Relaxed structures from a DFT study of Li on Ga's site next to interstitial H in GaN (P63mc)

They can include metastable forms, forms that only their symmetry keeps from distorting, and reference structures, such as a clean host or a free molecule. Many lattices were held, and may come from another functional. Learned potentials proposed many of the starting structures, and made any amorphous part.

A supercell with the defect (35 Ga, 1 H, 1 Li and 36 N atoms, charge -1), relaxed in r2SCAN:
73
Lattice="-7.9599 2.7574 5.1846 7.9599 -2.7574 5.1846 4.7759 8.2721 5.1846" pbc="T T T"
N 0.002 1.841 1.952
Ga -1.589 0.921 2.594
Ga 1.593 0.962 2.619
N 6.367 -1.838 4.541
N -1.573 0.924 4.542
N 4.777 0.918 4.538
N -3.179 3.676 4.548
N 0.002 3.682 4.54
N 3.18 3.662 4.545
N 1.596 0.92 4.565
Ga 4.788 -0.92 5.183
Ga -3.211 1.82 5.169
Ga -0.001 1.844 5.184
Ga 3.192 1.838 5.186
Ga 6.364 1.847 5.181
Ga -1.596 4.594 5.181
Ga 1.599 4.598 5.179
Ga 4.775 4.634 5.169
Ga 3.21 7.339 5.169
H 6.365 7.352 6.295
N 4.79 -0.914 7.125
N -3.183 1.837 7.137
N -0.008 1.848 7.126
N 3.198 1.84 7.127
N 6.366 1.841 7.137
N -4.775 4.594 7.137
N -1.593 4.597 7.135
N 1.593 4.59 7.135
N 4.772 4.598 7.136
N 7.958 4.593 7.137
N -0.003 7.338 7.126
N 3.177 7.353 7.139
N 6.366 7.352 7.307
Ga -1.586 0.92 7.775
Ga 4.777 0.916 7.783
Ga 7.958 0.923 7.771
Ga 1.593 0.953 7.793
Ga -3.183 3.675 7.77
Ga -0.002 3.678 7.784
Ga 3.186 3.671 7.78
Ga 6.365 3.681 7.77
Ga 9.551 3.674 7.777
Ga -4.77 6.433 7.78
Ga -1.594 6.436 7.783
Ga 1.586 6.43 7.78
Ga 4.736 6.415 7.805
Ga 7.997 6.412 7.803
Ga 0.031 9.174 7.792
N 1.592 1 9.698
N -0.015 3.687 9.734
N 3.197 3.68 9.729
N 6.364 3.677 9.723
N 9.536 3.679 9.728
N -1.598 6.436 9.732
N 1.594 6.413 9.73
N 7.961 6.434 9.75
N 0.072 9.149 9.697
N -3.255 9.156 9.697
Li -1.591 10.111 9.67
N 4.775 6.436 9.75
Ga 0.026 1.819 10.353
Ga 3.158 1.817 10.354
Ga 1.594 4.582 10.362
Ga 4.774 4.591 10.37
Ga 7.956 4.588 10.369
Ga -0.003 7.382 10.353
Ga 3.169 7.358 10.363
Ga 6.366 7.353 10.402
N 1.595 4.591 12.32
N 4.776 4.584 12.311
N 3.169 7.359 12.307
N 6.368 7.352 12.357
Ga 4.745 6.42 12.976

A supercell with the defect (35 Ga, 1 H, 1 Li and 36 N atoms, charge -1), relaxed in HSE06:
73
Lattice="-7.9599 2.7574 5.1846 7.9599 -2.7574 5.1846 4.7759 8.2721 5.1846" pbc="T T T"
N 0.003 1.841 1.954
Ga -1.588 0.921 2.593
Ga 1.593 0.963 2.622
N 6.368 -1.838 4.542
N -1.572 0.924 4.543
N 4.777 0.918 4.539
N -3.179 3.676 4.547
N 0.001 3.682 4.541
N 3.179 3.661 4.545
N 1.596 0.921 4.568
Ga 4.79 -0.919 5.182
Ga -3.211 1.82 5.167
Ga -0.002 1.844 5.184
Ga 3.192 1.839 5.185
Ga 6.365 1.847 5.18
Ga -1.597 4.595 5.18
Ga 1.598 4.598 5.177
Ga 4.774 4.633 5.167
Ga 3.21 7.339 5.167
H 6.365 7.354 6.306
N 4.791 -0.913 7.125
N -3.184 1.837 7.138
N -0.009 1.849 7.127
N 3.198 1.841 7.127
N 6.366 1.842 7.137
N -4.776 4.594 7.138
N -1.593 4.597 7.135
N 1.593 4.59 7.135
N 4.773 4.598 7.138
N 7.958 4.594 7.138
N -0.003 7.337 7.126
N 3.179 7.353 7.14
N 6.366 7.353 7.316
Ga -1.586 0.92 7.774
Ga 4.777 0.917 7.781
Ga 7.958 0.923 7.77
Ga 1.594 0.953 7.792
Ga -3.184 3.675 7.769
Ga -0.002 3.678 7.783
Ga 3.186 3.671 7.779
Ga 6.365 3.681 7.77
Ga 9.551 3.674 7.776
Ga -4.771 6.433 7.779
Ga -1.594 6.436 7.782
Ga 1.586 6.43 7.779
Ga 4.736 6.414 7.808
Ga 7.998 6.412 7.805
Ga 0.032 9.174 7.79
N 1.592 1.003 9.695
N -0.014 3.689 9.734
N 3.197 3.681 9.729
N 6.364 3.678 9.724
N 9.535 3.678 9.729
N -1.597 6.436 9.732
N 1.595 6.413 9.729
N 0.078 9.146 9.693
N -3.261 9.152 9.693
Li -1.591 10.107 9.669
N 4.775 6.436 9.753
N 7.962 6.434 9.752
Ga 0.027 1.819 10.351
Ga 3.157 1.816 10.352
Ga 1.593 4.584 10.361
Ga 4.773 4.59 10.369
Ga 7.956 4.587 10.369
Ga -0.002 7.383 10.351
Ga 3.17 7.358 10.363
Ga 6.367 7.354 10.401
N 1.594 4.592 12.321
N 4.775 4.583 12.311
N 3.168 7.359 12.307
N 6.368 7.352 12.356
Ga 4.744 6.419 12.974

A supercell with the defect (35 Ga, 1 H, 1 Li and 36 N atoms, charge -1), relaxed in PBEsol:
73
Lattice="-7.9599 2.7574 5.1846 7.9599 -2.7574 5.1846 4.7759 8.2721 5.1846" pbc="T T T"
N 0.003 1.841 1.953
Ga -1.588 0.921 2.594
Ga 1.594 0.962 2.623
N 6.368 -1.838 4.542
N -1.572 0.924 4.543
N 4.778 0.918 4.538
N -3.179 3.675 4.548
N 0.001 3.682 4.541
N 3.18 3.661 4.546
N 1.596 0.92 4.568
Ga 4.789 -0.92 5.182
Ga -3.209 1.819 5.169
Ga -0.001 1.844 5.185
Ga 3.192 1.838 5.186
Ga 6.364 1.848 5.182
Ga -1.597 4.594 5.181
Ga 1.598 4.597 5.178
Ga 4.774 4.633 5.169
Ga 3.209 7.338 5.17
H 6.365 7.359 6.283
N 4.791 -0.913 7.124
N -3.183 1.837 7.137
N -0.009 1.849 7.127
N 3.199 1.841 7.127
N 6.366 1.842 7.137
N -4.775 4.594 7.137
N -1.593 4.597 7.135
N 1.593 4.589 7.135
N 4.772 4.598 7.137
N 7.958 4.594 7.137
N -0.003 7.337 7.126
N 3.178 7.353 7.139
N 6.366 7.354 7.309
Ga -1.586 0.92 7.776
Ga 4.777 0.917 7.783
Ga 7.958 0.924 7.772
Ga 1.594 0.957 7.793
Ga -3.183 3.676 7.77
Ga -0.002 3.679 7.785
Ga 3.187 3.672 7.78
Ga 6.365 3.681 7.771
Ga 9.551 3.674 7.778
Ga -4.771 6.433 7.781
Ga -1.594 6.437 7.784
Ga 1.587 6.43 7.78
Ga 4.738 6.416 7.807
Ga 7.996 6.414 7.804
Ga 0.036 9.172 7.79
Li -1.591 10.104 9.645
N 1.592 0.999 9.699
N -0.015 3.688 9.734
N 3.197 3.68 9.729
N 6.363 3.677 9.723
N 9.534 3.679 9.729
N -1.598 6.437 9.733
N 1.595 6.412 9.73
N 0.077 9.147 9.696
N -3.259 9.154 9.696
N 4.775 6.437 9.752
N 7.961 6.434 9.751
Ga 0.026 1.819 10.354
Ga 3.157 1.816 10.354
Ga 1.594 4.582 10.363
Ga 4.773 4.591 10.37
Ga 7.955 4.587 10.369
Ga -0.002 7.381 10.353
Ga 3.169 7.358 10.363
Ga 6.367 7.353 10.405
N 1.595 4.592 12.32
N 4.776 4.583 12.311
N 3.168 7.36 12.306
N 6.368 7.352 12.36
Ga 4.741 6.418 12.975

A supercell with the defect (35 Ga, 1 H, 1 Li and 36 N atoms, charge -1), relaxed in RPBE:
73
Lattice="-7.9599 2.7574 5.1846 7.9599 -2.7574 5.1846 4.7759 8.2721 5.1846" pbc="T T T"
N 0 1.841 1.952
Ga -1.59 0.922 2.594
Ga 1.594 0.96 2.614
N 6.367 -1.838 4.542
N -1.575 0.925 4.544
N 4.777 0.918 4.539
N -3.179 3.676 4.549
N 0.002 3.682 4.541
N 3.182 3.663 4.546
N 1.595 0.918 4.562
Ga 4.787 -0.92 5.182
Ga -3.213 1.821 5.17
Ga -0.001 1.843 5.185
Ga 3.191 1.838 5.186
Ga 6.364 1.846 5.182
Ga -1.596 4.595 5.181
Ga 1.599 4.599 5.178
Ga 4.777 4.635 5.17
Ga 3.213 7.34 5.17
H 6.364 7.36 6.269
N 4.788 -0.914 7.125
N -3.181 1.838 7.137
N -0.006 1.847 7.128
N 3.196 1.839 7.128
N 6.366 1.841 7.137
N -4.774 4.595 7.137
N -1.592 4.597 7.135
N 1.593 4.59 7.135
N 4.773 4.596 7.136
N 7.958 4.592 7.136
N -0.003 7.34 7.127
N 3.177 7.354 7.138
N 6.366 7.354 7.284
Ga -1.586 0.919 7.776
Ga 4.776 0.917 7.783
Ga 7.958 0.923 7.772
Ga 1.594 0.952 7.801
Ga -3.183 3.676 7.771
Ga -0.001 3.678 7.785
Ga 3.186 3.671 7.78
Ga 6.365 3.68 7.771
Ga 9.552 3.674 7.777
Ga -4.77 6.433 7.78
Ga -1.594 6.437 7.784
Ga 1.586 6.431 7.78
Ga 4.739 6.417 7.798
Ga 7.994 6.415 7.796
Ga 0.032 9.174 7.798
N 1.591 0.977 9.712
N -0.014 3.685 9.735
N 3.196 3.678 9.73
N 6.364 3.678 9.724
N 9.538 3.68 9.729
N -1.597 6.436 9.733
N 1.593 6.414 9.73
N 4.776 6.438 9.746
N 7.958 6.436 9.745
N -3.24 9.165 9.709
N 0.057 9.158 9.709
Li -1.591 10.104 9.661
Ga 0.027 1.815 10.354
Ga 3.156 1.813 10.355
Ga 1.593 4.582 10.363
Ga 4.773 4.592 10.369
Ga 7.956 4.59 10.368
Ga -0.004 7.384 10.353
Ga 3.17 7.357 10.362
Ga 6.366 7.354 10.405
N 1.595 4.591 12.321
N 4.776 4.586 12.312
N 3.17 7.359 12.307
N 6.368 7.352 12.36
Ga 4.744 6.42 12.982
